Relaxed structures: F-43m GaSb(110) on Fm-3m Xe(110)

1 cell of GaSb(110) on 1 of Xe(110), with [1-10] along [1-10]; the film is strained by +0.2% and +0.2% in the plane and +0.0% along its normal. The learned potential PET-MAD placed the film on the substrate, for up to three pairs of terminations. DFT then relaxed up to 6 Å on each side of the interface, with the rest of the substrate held and the rest of the film rigid, and the same atoms of each slab alone.

The interface (11 Ga, 11 Sb and 9 Xe atoms), relaxed in r2SCAN+rVV10:
31
Lattice="4.3282 0 0 0 6.1209 0 0 0 56" pbc="T T F"
Xe 4.308 0.002 6.865
Xe 2.14 3.061 9.122
Xe 4.302 6.117 11.333
Xe 2.164 3.061 13.555
Xe 0 0 15.719
Xe 2.164 3.061 17.883
Xe 0.02 0 20.108
Xe 2.203 3.058 22.339
Xe 0.051 6.109 24.546
Sb 2.229 2.951 26.986
Ga 0.065 4.243 27.744
Ga 2.231 1.655 29.321
Sb 0.066 0.116 29.439
Sb 2.23 3.134 31.547
Ga 0.066 4.669 31.589
Sb 0.066 0.092 33.73
Ga 2.23 1.623 33.73
Sb 2.23 3.153 35.889
Ga 0.066 4.683 35.889
Sb 0.066 0.092 38.048
Ga 2.23 1.623 38.048
Sb 2.23 3.153 40.207
Ga 0.066 4.683 40.207
Sb 0.066 0.092 42.366
Ga 2.23 1.623 42.366
Sb 2.232 3.132 44.544
Ga 0.069 4.668 44.509
Sb 0.067 0.11 46.651
Ga 2.234 1.652 46.777
Ga 0.062 4.228 48.333
Sb 2.226 2.948 49.111

The strained slab of F-43m GaSb(110) alone (11 Ga and 11 Sb atoms), relaxed in r2SCAN+rVV10:
22
Lattice="4.3282 0 0 0 6.1209 0 0 0 35.84" pbc="T T F"
Sb 2.227 2.94 6.851
Ga 0.062 4.223 7.625
Ga 2.228 1.651 9.193
Sb 0.063 0.107 9.307
Sb 2.227 3.13 11.418
Ga 0.063 4.665 11.46
Sb 0.063 0.088 13.601
Ga 2.227 1.619 13.601
Sb 2.227 3.149 15.76
Ga 0.063 4.679 15.76
Sb 0.063 0.088 17.919
Ga 2.227 1.619 17.919
Sb 2.227 3.149 20.079
Ga 0.063 4.679 20.079
Sb 0.063 0.088 22.238
Ga 2.227 1.619 22.238
Sb 2.229 3.128 24.416
Ga 0.066 4.664 24.381
Sb 0.064 0.106 26.522
Ga 2.231 1.648 26.649
Ga 0.06 4.224 28.205
Sb 2.224 2.944 28.982
